Relaxed structures: Fm-3m Ar(100) on P42/mbc PdSe(001)

10 cells of Ar(100) on 1 of PdSe(001), with [021] along [100]; the film is strained by +0.6% and +0.6% in the plane and −0.9% along its normal. The learned potential PET-MAD placed the film on the substrate, for up to three pairs of terminations. DFT then relaxed up to 6 Å on each side of the interface, with the rest of the substrate held and the rest of the film rigid, and the same atoms of each slab alone.

The interface (Ar70Pd84Se84), relaxed in r2SCAN+rVV10:
238
Lattice="11.6486 0 0 0 11.6486 0 0 0 56" pbc="T T F"
Pd 10.362 0.346 7.021
Pd 1.305 11.258 7.035
Pd 8.45 2.613 7.386
Pd 3.193 8.982 7.398
Se 1.117 4.652 8.11
Se 7.827 4.783 8.141
Se 10.528 6.954 8.119
Se 2.097 1.542 8.181
Se 3.822 6.82 8.162
Se 9.543 10.087 8.183
Se 6.909 1.041 8.322
Se 4.728 10.583 8.298
Se 4.578 3.84 8.429
Pd 10.295 4.548 8.376
Pd 1.351 7.054 8.391
Se 7.072 7.784 8.428
Pd 4.485 1.405 8.491
Pd 7.15 10.222 8.472
Se 10.492 2.104 8.568
Se 1.147 9.497 8.575
Pd 2.668 4.202 9.976
Pd 8.984 7.452 9.979
Pd 0.622 1.546 10.147
Pd 8.55 1.649 10.078
Pd 6.356 4.334 10.06
Pd 5.296 7.303 10.068
Pd 3.091 9.992 10.069
Pd 11.021 10.093 10.148
Se 4.518 3.783 11.6
Se 7.135 7.867 11.602
Se 10.388 2.063 11.68
Se 1.26 9.584 11.68
Se 6.963 1.124 11.81
Pd 4.521 1.325 11.777
Pd 10.325 4.515 11.823
Se 1.119 4.692 11.78
Se 10.53 6.956 11.783
Pd 1.322 7.13 11.82
Pd 7.124 10.322 11.785
Se 4.683 10.523 11.799
Se 2.105 1.283 12.027
Se 7.883 4.546 11.991
Se 3.765 7.102 11.993
Se 9.54 10.367 12.029
Pd 10.135 0.525 13.561
Pd 7.484 2.697 13.561
Pd 1.66 3.127 13.561
Pd 4.311 5.299 13.561
Pd 7.338 6.35 13.561
Pd 9.989 8.522 13.561
Pd 4.165 8.951 13.561
Pd 1.513 11.123 13.561
Se 2.063 1.281 15.142
Se 7.888 4.544 15.142
Se 3.761 7.105 15.142
Se 9.585 10.368 15.142
Se 6.948 1.124 15.318
Pd 4.51 1.314 15.318
Pd 10.335 4.51 15.318
Se 1.124 4.7 15.318
Se 10.525 6.948 15.318
Pd 1.314 7.138 15.318
Pd 7.138 10.335 15.318
Se 4.7 10.525 15.318
Se 10.368 2.063 15.493
Se 4.544 3.761 15.493
Se 7.105 7.888 15.493
Se 1.281 9.585 15.493
Pd 0.525 1.513 17.074
Pd 8.522 1.66 17.074
Pd 2.697 4.165 17.074
Pd 6.35 4.311 17.074
Pd 5.299 7.338 17.074
Pd 8.951 7.484 17.074
Pd 3.127 9.989 17.074
Pd 11.123 10.135 17.074
Se 10.368 2.063 18.655
Se 4.544 3.761 18.655
Se 7.105 7.888 18.655
Se 1.281 9.585 18.655
Se 6.948 1.124 18.83
Pd 4.51 1.314 18.83
Pd 10.335 4.51 18.83
Se 1.124 4.7 18.83
Se 10.525 6.948 18.83
Pd 1.314 7.138 18.83
Pd 7.138 10.335 18.83
Se 4.7 10.525 18.83
Se 2.063 1.281 19.006
Se 7.888 4.544 19.006
Se 3.761 7.105 19.006
Se 9.585 10.368 19.006
Pd 10.135 0.525 20.587
Pd 7.484 2.697 20.587
Pd 1.66 3.127 20.587
Pd 4.311 5.299 20.587
Pd 7.338 6.35 20.587
Pd 9.989 8.522 20.587
Pd 4.165 8.951 20.587
Pd 1.513 11.123 20.587
Se 2.063 1.281 22.168
Se 7.888 4.544 22.168
Se 3.761 7.105 22.168
Se 9.585 10.368 22.168
Se 6.948 1.124 22.343
Pd 4.51 1.314 22.343
Pd 10.335 4.51 22.343
Se 1.124 4.7 22.343
Se 10.525 6.948 22.343
Pd 1.314 7.138 22.343
Pd 7.138 10.335 22.343
Se 4.7 10.525 22.343
Se 10.368 2.063 22.518
Se 4.544 3.761 22.518
Se 7.105 7.888 22.518
Se 1.281 9.585 22.518
Pd 0.525 1.513 24.099
Pd 8.522 1.66 24.099
Pd 2.697 4.165 24.099
Pd 6.35 4.311 24.099
Pd 5.299 7.338 24.099
Pd 8.951 7.484 24.099
Pd 3.127 9.989 24.099
Pd 11.123 10.135 24.099
Se 4.548 3.736 25.634
Se 7.102 7.912 25.634
Se 10.376 2.043 25.676
Se 1.275 9.605 25.679
Se 6.956 1.114 25.874
Pd 4.511 1.319 25.936
Pd 10.359 4.495 25.898
Se 1.15 4.711 25.92
Se 10.504 6.936 25.916
Pd 1.296 7.153 25.901
Pd 7.142 10.328 25.935
Se 4.696 10.533 25.872
Se 7.905 4.515 25.99
Se 3.748 7.132 25.996
Se 2.056 1.354 26.093
Se 9.596 10.292 26.093
Pd 4.373 5.274 27.502
Pd 7.3 6.375 27.5
Pd 10.181 0.488 27.597
Pd 7.495 2.692 27.612
Pd 4.176 8.955 27.615
Pd 1.495 11.158 27.604
Pd 1.641 3.179 27.754
Pd 10.029 8.467 27.753
Pd 4.501 1.359 29.136
Se 7.947 4.658 29.116
Se 3.754 6.989 29.13
Pd 7.197 10.29 29.135
Pd 10.46 4.423 29.23
Pd 1.238 7.231 29.239
Se 2.04 1.257 29.275
Se 9.66 10.391 29.276
Se 6.958 1.08 29.429
Se 4.459 3.754 29.411
Se 7.241 7.897 29.408
Se 4.742 10.568 29.425
Se 10.688 1.971 29.466
Se 1.014 9.68 29.486
Se 1.199 4.757 29.594
Se 10.5 6.894 29.59
Pd 8.575 2.657 30.355
Pd 3.131 8.99 30.367
Pd 6.26 4.455 30.777
Pd 5.449 7.194 30.783
Ar 2.923 2.762 32.897
Ar 9.008 8.757 32.888
Ar 10.118 0.52 32.996
Ar 11.126 4.015 33.01
Ar 0.759 7.499 33.013
Ar 6.434 1.755 33.146
Ar 7.804 5.362 33.113
Ar 4.055 6.19 33.148
Ar 5.554 9.716 33.123
Ar 2.059 10.924 33.057
Ar 8.898 2.86 35.65
Ar 4.251 0.484 35.692
Ar 0.749 1.646 35.657
Ar 5.385 4.019 35.683
Ar 1.858 5.104 35.69
Ar 10.096 6.37 35.682
Ar 6.606 7.499 35.706
Ar 3.1 8.612 35.683
Ar 11.276 9.821 35.653
Ar 7.799 11.003 35.657
Ar 10.081 0.499 38.257
Ar 6.586 1.664 38.257
Ar 3.092 2.829 38.257
Ar 11.246 3.994 38.257
Ar 7.751 5.158 38.257
Ar 4.257 6.323 38.257
Ar 0.762 7.488 38.257
Ar 8.916 8.653 38.257
Ar 5.421 9.818 38.257
Ar 1.927 10.983 38.257
Ar 4.257 0.499 40.821
Ar 0.762 1.664 40.821
Ar 8.916 2.829 40.821
Ar 5.421 3.994 40.821
Ar 1.927 5.158 40.821
Ar 10.081 6.323 40.821
Ar 6.586 7.488 40.821
Ar 3.092 8.653 40.821
Ar 11.246 9.818 40.821
Ar 7.751 10.983 40.821
Ar 10.081 0.499 43.384
Ar 6.586 1.664 43.384
Ar 3.092 2.829 43.384
Ar 11.246 3.994 43.384
Ar 7.751 5.158 43.384
Ar 4.257 6.323 43.384
Ar 0.762 7.488 43.384
Ar 8.916 8.653 43.384
Ar 5.421 9.818 43.384
Ar 1.927 10.983 43.384
Ar 4.236 0.514 46.08
Ar 0.741 1.679 46.08
Ar 8.895 2.844 46.08
Ar 5.401 4.009 46.08
Ar 1.906 5.174 46.08
Ar 10.06 6.339 46.08
Ar 6.565 7.503 46.08
Ar 3.071 8.668 46.08
Ar 11.225 9.833 46.08
Ar 7.73 10.998 46.08
Ar 10.039 0.522 48.797
Ar 6.545 1.686 48.797
Ar 3.05 2.851 48.797
Ar 11.204 4.016 48.797
Ar 7.71 5.181 48.797
Ar 4.215 6.346 48.797
Ar 0.72 7.511 48.797
Ar 8.874 8.676 48.797
Ar 5.38 9.84 48.797
Ar 1.885 11.005 48.797

The strained slab of Fm-3m Ar(100) alone (Ar70), relaxed in r2SCAN+rVV10:
70
Lattice="11.6486 0 0 0 11.6486 0 0 0 30.24" pbc="T T F"
Ar 10.076 0.497 7.14
Ar 6.579 1.656 7.143
Ar 3.074 2.815 7.142
Ar 11.233 3.98 7.141
Ar 7.74 5.144 7.145
Ar 4.237 6.309 7.14
Ar 0.748 7.479 7.139
Ar 8.913 8.652 7.14
Ar 5.41 9.799 7.139
Ar 1.916 10.97 7.144
Ar 4.269 0.492 9.868
Ar 0.769 1.652 9.865
Ar 8.933 2.817 9.864
Ar 5.437 3.981 9.86
Ar 1.94 5.144 9.87
Ar 10.093 6.312 9.869
Ar 6.605 7.48 9.871
Ar 3.102 8.642 9.861
Ar 11.26 9.81 9.862
Ar 7.761 10.97 9.867
Ar 10.13 0.5 12.561
Ar 6.636 1.665 12.561
Ar 3.141 2.83 12.561
Ar 11.295 3.995 12.561
Ar 7.801 5.159 12.561
Ar 4.306 6.324 12.561
Ar 0.812 7.489 12.561
Ar 8.966 8.654 12.561
Ar 5.471 9.819 12.561
Ar 1.977 10.984 12.561
Ar 4.306 0.5 15.125
Ar 0.812 1.665 15.125
Ar 8.966 2.83 15.125
Ar 5.471 3.995 15.125
Ar 1.977 5.159 15.125
Ar 10.13 6.324 15.125
Ar 6.636 7.489 15.125
Ar 3.141 8.654 15.125
Ar 11.295 9.819 15.125
Ar 7.801 10.984 15.125
Ar 10.13 0.5 17.688
Ar 6.636 1.665 17.688
Ar 3.141 2.83 17.688
Ar 11.295 3.995 17.688
Ar 7.801 5.159 17.688
Ar 4.306 6.324 17.688
Ar 0.812 7.489 17.688
Ar 8.966 8.654 17.688
Ar 5.471 9.819 17.688
Ar 1.977 10.984 17.688
Ar 4.285 0.515 20.384
Ar 0.791 1.68 20.384
Ar 8.945 2.845 20.384
Ar 5.45 4.01 20.384
Ar 1.956 5.175 20.384
Ar 10.11 6.34 20.384
Ar 6.615 7.505 20.384
Ar 3.12 8.669 20.384
Ar 11.274 9.834 20.384
Ar 7.78 10.999 20.384
Ar 10.089 0.523 23.102
Ar 6.594 1.688 23.102
Ar 3.1 2.852 23.102
Ar 11.254 4.017 23.102
Ar 7.759 5.182 23.102
Ar 4.265 6.347 23.102
Ar 0.77 7.512 23.102
Ar 8.924 8.677 23.102
Ar 5.429 9.841 23.102
Ar 1.935 11.006 23.102
